Relaxed surfaces of Ni4B3 (C2/c)

Miller indices refer to the conventional cell with roughly a = 6.4 Å, b = 4.9 Å, c = 7.8 Å, beta = 103.3°. A slab's termination, or an adsorbate's site, needn't be the most stable one. Unless it was free, the lattice is the bulk crystal's, which may come from another functional.

A (11-1) slab with N added as an adsorbate (24 B, 1 N and 32 Ni atoms), relaxed in r2SCAN with the first 28 atoms held:
57
Lattice="7.9557 0 0 0.2374 8.1602 0 0 0 20.0573" pbc="T T F"
Ni 1.926 3.159 5.848
Ni 5.904 3.159 5.848
Ni 3.926 1.61 6.032
Ni 7.904 1.61 6.032
Ni 2.043 5.711 6.018
Ni 6.021 5.711 6.018
B 3.991 6.316 6.229
B 7.969 6.316 6.229
B 1.976 1.253 6.375
B 5.954 1.253 6.375
B 3.16 7.877 6.386
B 7.138 7.877 6.386
Ni 3.979 4.375 6.829
Ni 7.956 4.375 6.829
Ni 1.168 7.801 6.944
Ni 5.146 7.801 6.944
B 3 2.662 7.423
B 6.978 2.662 7.423
B 2.008 4.254 7.544
B 5.986 4.254 7.544
B 1.069 5.912 7.746
B 5.047 5.912 7.746
Ni 0.989 2.355 8.137
Ni 4.967 2.355 8.137
Ni 3.067 6.432 8.124
Ni 7.045 6.432 8.124
Ni 2.943 0.768 8.251
Ni 6.92 0.768 8.251
Ni 0.987 4.714 9.337
Ni 4.914 4.679 9.301
Ni 2.915 3.084 9.409
Ni 6.89 3.143 9.387
Ni 5.056 7.172 9.422
Ni 1.078 7.282 9.439
B 3.078 7.664 9.816
B 7.071 7.675 9.838
B 1.872 1.143 9.977
B 5.861 1.194 9.981
B 0.928 2.791 10.115
B 4.888 2.784 10.123
Ni 2.962 5.772 10.604
Ni 6.963 5.787 10.565
Ni 3.907 1.061 10.693
Ni 7.863 1.109 10.7
B 1.958 4.077 11.137
B 5.926 4.192 11.175
B 4.975 5.718 11.169
B 4.134 7.257 11.322
Ni 3.973 3.809 11.522
Ni 7.915 3.753 11.527
Ni 6.043 7.91 11.522
B 1.025 5.469 11.573
B 7.979 7.454 11.595
Ni 2.215 7.915 11.606
Ni 1.989 2.208 11.689
Ni 5.94 2.271 11.697
N 0.954 6.68 12.317

A (11-1) slab with N added as an adsorbate (24 B, 1 N and 32 Ni atoms), relaxed in r2SCAN with the first 28 atoms held:
57
Lattice="7.9557 0 0 0.2374 8.1602 0 0 0 20.0573" pbc="T T F"
Ni 1.926 3.159 5.848
Ni 5.904 3.159 5.848
Ni 3.926 1.61 6.032
Ni 7.904 1.61 6.032
Ni 2.043 5.711 6.018
Ni 6.021 5.711 6.018
B 3.991 6.316 6.229
B 7.969 6.316 6.229
B 1.976 1.253 6.375
B 5.954 1.253 6.375
B 3.16 7.877 6.386
B 7.138 7.877 6.386
Ni 3.979 4.375 6.829
Ni 7.956 4.375 6.829
Ni 1.168 7.801 6.944
Ni 5.146 7.801 6.944
B 3 2.662 7.423
B 6.978 2.662 7.423
B 2.008 4.254 7.544
B 5.986 4.254 7.544
B 1.069 5.912 7.746
B 5.047 5.912 7.746
Ni 0.989 2.355 8.137
Ni 4.967 2.355 8.137
Ni 3.067 6.432 8.124
Ni 7.045 6.432 8.124
Ni 2.943 0.768 8.251
Ni 6.92 0.768 8.251
Ni 1.009 4.687 9.338
Ni 4.902 4.68 9.312
Ni 2.918 3.064 9.426
Ni 6.902 3.135 9.396
Ni 1.063 7.17 9.425
Ni 5.055 7.193 9.416
B 3.056 7.688 9.803
B 7.041 7.694 9.802
B 1.904 1.214 10.007
B 5.854 1.202 9.987
B 0.896 2.774 10.106
B 4.888 2.802 10.145
Ni 2.978 5.821 10.621
Ni 6.944 5.819 10.608
Ni 3.903 1.078 10.701
Ni 7.869 1.082 10.673
B 5.926 4.174 11.114
B 4.975 5.749 11.136
B 0.968 5.83 11.232
B 4.129 7.306 11.308
B 8.074 7.35 11.321
Ni 7.969 3.879 11.492
Ni 2.086 7.914 11.525
Ni 6.061 7.911 11.528
Ni 4.009 3.881 11.599
Ni 6.009 2.276 11.68
Ni 1.88 2.3 11.75
B 1.922 4.672 12.013
N 2.524 3.692 12.745

A (11-1) slab with O added as an adsorbate (24 B, 32 Ni and 1 O atoms), relaxed in r2SCAN with the first 28 atoms held:
57
Lattice="7.9557 0 0 0.2374 8.1602 0 0 0 20.0573" pbc="T T F"
Ni 1.926 3.159 5.848
Ni 5.904 3.159 5.848
Ni 3.926 1.61 6.032
Ni 7.904 1.61 6.032
Ni 2.043 5.711 6.018
Ni 6.021 5.711 6.018
B 3.991 6.316 6.229
B 7.969 6.316 6.229
B 1.976 1.253 6.375
B 5.954 1.253 6.375
B 3.16 7.877 6.386
B 7.138 7.877 6.386
Ni 3.979 4.375 6.829
Ni 7.956 4.375 6.829
Ni 1.168 7.801 6.944
Ni 5.146 7.801 6.944
B 3 2.662 7.423
B 6.978 2.662 7.423
B 2.008 4.254 7.544
B 5.986 4.254 7.544
B 1.069 5.912 7.746
B 5.047 5.912 7.746
Ni 0.989 2.355 8.137
Ni 4.967 2.355 8.137
Ni 3.067 6.432 8.124
Ni 7.045 6.432 8.124
Ni 2.943 0.768 8.251
Ni 6.92 0.768 8.251
Ni 1.002 4.689 9.33
Ni 4.899 4.69 9.318
Ni 2.924 3.083 9.403
Ni 6.896 3.13 9.396
Ni 1.068 7.171 9.43
Ni 5.051 7.197 9.419
B 3.054 7.692 9.809
B 7.048 7.699 9.808
B 1.916 1.231 10.041
B 5.859 1.202 9.99
B 0.896 2.783 10.089
B 4.883 2.802 10.136
Ni 2.967 5.799 10.634
Ni 6.951 5.822 10.608
Ni 3.907 1.081 10.704
Ni 7.882 1.088 10.687
B 5.93 4.189 11.141
B 0.976 5.796 11.239
B 4.983 5.762 11.152
B 4.12 7.302 11.312
B 8.083 7.34 11.321
Ni 7.979 3.884 11.474
Ni 2.089 7.907 11.534
Ni 6.065 7.91 11.53
Ni 4.048 3.872 11.585
Ni 6.007 2.284 11.678
Ni 1.925 2.365 11.707
B 1.93 4.597 12.015
O 2.572 3.831 12.892

A (11-1) slab with O added as an adsorbate (24 B, 32 Ni and 1 O atoms), relaxed in r2SCAN with the first 28 atoms held:
57
Lattice="7.9557 0 0 0.2374 8.1602 0 0 0 20.0573" pbc="T T F"
Ni 1.926 3.159 5.848
Ni 5.904 3.159 5.848
Ni 3.926 1.61 6.032
Ni 7.904 1.61 6.032
Ni 2.043 5.711 6.018
Ni 6.021 5.711 6.018
B 3.991 6.316 6.229
B 7.969 6.316 6.229
B 1.976 1.253 6.375
B 5.954 1.253 6.375
B 3.16 7.877 6.386
B 7.138 7.877 6.386
Ni 3.979 4.375 6.829
Ni 7.956 4.375 6.829
Ni 1.168 7.801 6.944
Ni 5.146 7.801 6.944
B 3 2.662 7.423
B 6.978 2.662 7.423
B 2.008 4.254 7.544
B 5.986 4.254 7.544
B 1.069 5.912 7.746
B 5.047 5.912 7.746
Ni 0.989 2.355 8.137
Ni 4.967 2.355 8.137
Ni 3.067 6.432 8.124
Ni 7.045 6.432 8.124
Ni 2.943 0.768 8.251
Ni 6.92 0.768 8.251
Ni 0.984 4.676 9.318
Ni 4.936 4.664 9.298
Ni 2.919 3.077 9.415
Ni 6.897 3.095 9.405
Ni 5.047 7.158 9.425
Ni 1.048 7.168 9.506
B 3.064 7.665 9.809
B 7.053 7.678 9.821
B 1.89 1.155 9.997
B 5.881 1.184 10
B 0.926 2.772 10.125
B 4.895 2.779 10.129
Ni 2.966 5.759 10.569
Ni 6.994 5.79 10.566
Ni 3.923 1.062 10.696
Ni 7.882 1.069 10.726
B 1.956 4.119 11.174
B 5.934 4.195 11.173
B 4.981 5.72 11.164
B 4.125 7.247 11.327
B 0.976 5.553 11.437
Ni 3.979 3.821 11.521
Ni 7.927 3.765 11.527
B 8.01 7.359 11.525
Ni 6.055 7.889 11.529
Ni 2.219 7.955 11.576
Ni 2.001 2.238 11.699
Ni 5.952 2.269 11.704
O 0.892 6.626 12.423

A (11-1) slab with O added as an adsorbate (24 B, 32 Ni and 1 O atoms), relaxed in r2SCAN with the first 28 atoms held:
57
Lattice="7.9557 0 0 0.2374 8.1602 0 0 0 20.0573" pbc="T T F"
Ni 1.926 3.159 5.848
Ni 5.904 3.159 5.848
Ni 3.926 1.61 6.032
Ni 7.904 1.61 6.032
Ni 2.043 5.711 6.018
Ni 6.021 5.711 6.018
B 3.991 6.316 6.229
B 7.969 6.316 6.229
B 1.976 1.253 6.375
B 5.954 1.253 6.375
B 3.16 7.877 6.386
B 7.138 7.877 6.386
Ni 3.979 4.375 6.829
Ni 7.956 4.375 6.829
Ni 1.168 7.801 6.944
Ni 5.146 7.801 6.944
B 3 2.662 7.423
B 6.978 2.662 7.423
B 2.008 4.254 7.544
B 5.986 4.254 7.544
B 1.069 5.912 7.746
B 5.047 5.912 7.746
Ni 0.989 2.355 8.137
Ni 4.967 2.355 8.137
Ni 3.067 6.432 8.124
Ni 7.045 6.432 8.124
Ni 2.943 0.768 8.251
Ni 6.92 0.768 8.251
Ni 0.975 4.63 9.265
Ni 4.931 4.691 9.311
Ni 2.926 3.069 9.419
Ni 6.885 3.117 9.392
Ni 5.049 7.175 9.461
Ni 1.042 7.091 9.564
B 7.031 7.682 9.79
B 5.846 1.194 9.946
B 3.038 7.685 9.865
B 1.881 1.12 10.027
B 0.915 2.75 10.12
B 4.912 2.802 10.139
Ni 7.857 1.067 10.637
Ni 2.97 5.781 10.614
Ni 7.015 5.858 10.609
Ni 3.919 1.09 10.689
B 1.001 5.606 11.035
B 1.982 4.122 11.156
B 5.954 4.233 11.168
B 4.999 5.76 11.193
B 4.12 7.286 11.35
Ni 3.993 3.824 11.525
Ni 7.965 3.855 11.491
Ni 6.08 7.957 11.549
Ni 1.968 2.248 11.709
Ni 6.012 2.275 11.696
Ni 2.194 7.923 11.681
B 7.533 0.168 12.494
O 0.854 8.079 13.164

A (11-1) slab (24 B and 32 Ni atoms), relaxed in r2SCAN with the first 28 atoms held:
56
Lattice="7.9557 0 0 0.2374 8.1602 0 0 0 20.0573" pbc="T T F"
Ni 1.926 3.159 5.848
Ni 5.904 3.159 5.848
Ni 3.926 1.61 6.032
Ni 7.904 1.61 6.032
Ni 2.043 5.711 6.018
Ni 6.021 5.711 6.018
B 3.991 6.316 6.229
B 7.969 6.316 6.229
B 1.976 1.253 6.375
B 5.954 1.253 6.375
B 3.16 7.877 6.386
B 7.138 7.877 6.386
Ni 3.979 4.375 6.829
Ni 7.956 4.375 6.829
Ni 1.168 7.801 6.944
Ni 5.146 7.801 6.944
B 3 2.662 7.423
B 6.978 2.662 7.423
B 2.008 4.254 7.544
B 5.986 4.254 7.544
B 1.069 5.912 7.746
B 5.047 5.912 7.746
Ni 0.989 2.355 8.137
Ni 4.967 2.355 8.137
Ni 3.067 6.432 8.124
Ni 7.045 6.432 8.124
Ni 2.943 0.768 8.251
Ni 6.92 0.768 8.251
Ni 0.957 4.669 9.307
Ni 4.935 4.669 9.307
Ni 2.911 3.082 9.419
Ni 6.888 3.082 9.419
Ni 1.071 7.167 9.432
Ni 5.049 7.167 9.432
B 3.069 7.683 9.812
B 7.048 7.683 9.812
B 1.891 1.181 10.012
B 5.869 1.181 10.012
B 0.899 2.775 10.134
B 4.877 2.774 10.134
Ni 2.971 5.793 10.612
Ni 6.948 5.793 10.611
Ni 3.899 1.06 10.728
Ni 7.877 1.06 10.728
B 1.923 4.182 11.184
B 5.901 4.182 11.184
B 0.979 5.719 11.174
B 4.957 5.719 11.173
B 4.124 7.279 11.327
B 8.102 7.279 11.328
Ni 3.952 3.823 11.526
Ni 7.929 3.823 11.526
Ni 2.095 7.883 11.539
Ni 6.073 7.883 11.539
Ni 1.973 2.275 11.707
Ni 5.951 2.275 11.707

A (11-1) slab with N added as an adsorbate (24 B, 1 N and 32 Ni atoms), relaxed in HSE06+D4 with the first 28 atoms held:
57
Lattice="7.9557 0 0 0.2374 8.1602 0 0 0 20.0573" pbc="T T F"
Ni 1.926 3.159 5.848
Ni 5.904 3.159 5.848
Ni 3.926 1.61 6.032
Ni 7.904 1.61 6.032
Ni 2.043 5.711 6.018
Ni 6.021 5.711 6.018
B 3.991 6.316 6.229
B 7.969 6.316 6.229
B 1.976 1.253 6.375
B 5.954 1.253 6.375
B 3.16 7.877 6.386
B 7.138 7.877 6.386
Ni 3.979 4.375 6.829
Ni 7.956 4.375 6.829
Ni 1.168 7.801 6.944
Ni 5.146 7.801 6.944
B 3 2.662 7.423
B 6.978 2.662 7.423
B 2.008 4.254 7.544
B 5.986 4.254 7.544
B 1.069 5.912 7.746
B 5.047 5.912 7.746
Ni 0.989 2.355 8.137
Ni 4.967 2.355 8.137
Ni 3.067 6.432 8.124
Ni 7.045 6.432 8.124
Ni 2.943 0.768 8.251
Ni 6.92 0.768 8.251
Ni 6.9 3.191 9.335
Ni 1.005 4.715 9.291
Ni 4.905 4.689 9.263
Ni 2.929 3.094 9.371
Ni 5.064 7.179 9.383
Ni 1.086 7.279 9.433
B 3.08 7.663 9.785
B 7.076 7.676 9.818
B 1.887 1.174 9.942
B 5.864 1.207 9.946
B 0.933 2.809 10.085
B 4.892 2.793 10.087
Ni 6.961 5.785 10.521
Ni 3.92 1.062 10.621
Ni 7.884 1.13 10.612
Ni 2.978 5.783 10.578
B 1.972 4.073 11.038
B 5.943 4.186 11.066
B 4.986 5.714 11.084
B 4.167 7.27 11.23
B 8.022 7.413 11.397
Ni 3.996 3.826 11.478
Ni 7.928 3.775 11.481
B 1.066 5.474 11.49
Ni 6.058 7.906 11.485
Ni 2.001 2.224 11.645
Ni 5.959 2.282 11.637
Ni 2.241 7.908 11.569
N 0.97 6.693 12.21

A (11-1) slab with O added as an adsorbate (24 B, 32 Ni and 1 O atoms), relaxed in HSE06+D4 with the first 28 atoms held:
57
Lattice="7.9557 0 0 0.2374 8.1602 0 0 0 20.0573" pbc="T T F"
Ni 1.926 3.159 5.848
Ni 5.904 3.159 5.848
Ni 3.926 1.61 6.032
Ni 7.904 1.61 6.032
Ni 2.043 5.711 6.018
Ni 6.021 5.711 6.018
B 3.991 6.316 6.229
B 7.969 6.316 6.229
B 1.976 1.253 6.375
B 5.954 1.253 6.375
B 3.16 7.877 6.386
B 7.138 7.877 6.386
Ni 3.979 4.375 6.829
Ni 7.956 4.375 6.829
Ni 1.168 7.801 6.944
Ni 5.146 7.801 6.944
B 3 2.662 7.423
B 6.978 2.662 7.423
B 2.008 4.254 7.544
B 5.986 4.254 7.544
B 1.069 5.912 7.746
B 5.047 5.912 7.746
Ni 0.989 2.355 8.137
Ni 4.967 2.355 8.137
Ni 3.067 6.432 8.124
Ni 7.045 6.432 8.124
Ni 2.943 0.768 8.251
Ni 6.92 0.768 8.251
Ni 1.002 4.688 9.282
Ni 4.929 4.674 9.261
Ni 2.933 3.085 9.379
Ni 6.908 3.131 9.36
Ni 5.061 7.17 9.382
Ni 1.062 7.199 9.463
B 3.079 7.664 9.776
B 7.064 7.675 9.801
B 1.906 1.188 9.96
B 5.886 1.205 9.961
B 0.934 2.791 10.095
B 4.899 2.79 10.096
Ni 2.978 5.774 10.546
Ni 7.005 5.789 10.518
Ni 3.939 1.059 10.624
Ni 7.905 1.089 10.648
B 1.975 4.11 11.064
B 5.956 4.194 11.063
B 5.005 5.722 11.083
B 4.165 7.254 11.234
B 1.001 5.544 11.35
B 8.044 7.369 11.393
Ni 4.004 3.847 11.479
Ni 7.94 3.781 11.484
Ni 6.076 7.89 11.489
Ni 2.245 7.952 11.536
Ni 5.965 2.283 11.65
Ni 2.022 2.255 11.654
O 0.917 6.64 12.293

A (11-1) slab with O added as an adsorbate (24 B, 32 Ni and 1 O atoms), relaxed in HSE06+D4 with the first 28 atoms held:
57
Lattice="7.9557 0 0 0.2374 8.1602 0 0 0 20.0573" pbc="T T F"
Ni 1.926 3.159 5.848
Ni 5.904 3.159 5.848
Ni 3.926 1.61 6.032
Ni 7.904 1.61 6.032
Ni 2.043 5.711 6.018
Ni 6.021 5.711 6.018
B 3.991 6.316 6.229
B 7.969 6.316 6.229
B 1.976 1.253 6.375
B 5.954 1.253 6.375
B 3.16 7.877 6.386
B 7.138 7.877 6.386
Ni 3.979 4.375 6.829
Ni 7.956 4.375 6.829
Ni 1.168 7.801 6.944
Ni 5.146 7.801 6.944
B 3 2.662 7.423
B 6.978 2.662 7.423
B 2.008 4.254 7.544
B 5.986 4.254 7.544
B 1.069 5.912 7.746
B 5.047 5.912 7.746
Ni 0.989 2.355 8.137
Ni 4.967 2.355 8.137
Ni 3.067 6.432 8.124
Ni 7.045 6.432 8.124
Ni 2.943 0.768 8.251
Ni 6.92 0.768 8.251
Ni 2.929 3.123 9.35
Ni 6.908 3.188 9.337
Ni 1.004 4.714 9.309
Ni 4.89 4.708 9.279
Ni 1.072 7.215 9.368
Ni 5.054 7.215 9.378
B 3.043 7.697 9.776
B 7.032 7.699 9.777
B 5.848 1.226 9.938
B 1.902 1.252 9.98
B 0.887 2.807 10.053
B 4.882 2.823 10.092
Ni 3.914 1.099 10.619
Ni 7.883 1.104 10.595
Ni 2.995 5.822 10.596
Ni 6.947 5.839 10.597
B 5.926 4.194 11.025
B 0.993 5.849 11.117
B 4.995 5.788 11.063
B 4.138 7.334 11.216
B 8.099 7.371 11.219
Ni 7.994 3.924 11.432
Ni 4.062 3.891 11.542
Ni 2.089 7.908 11.486
Ni 6.065 7.925 11.486
Ni 6.027 2.314 11.608
Ni 1.921 2.382 11.637
B 1.96 4.626 11.872
O 2.539 3.862 12.781
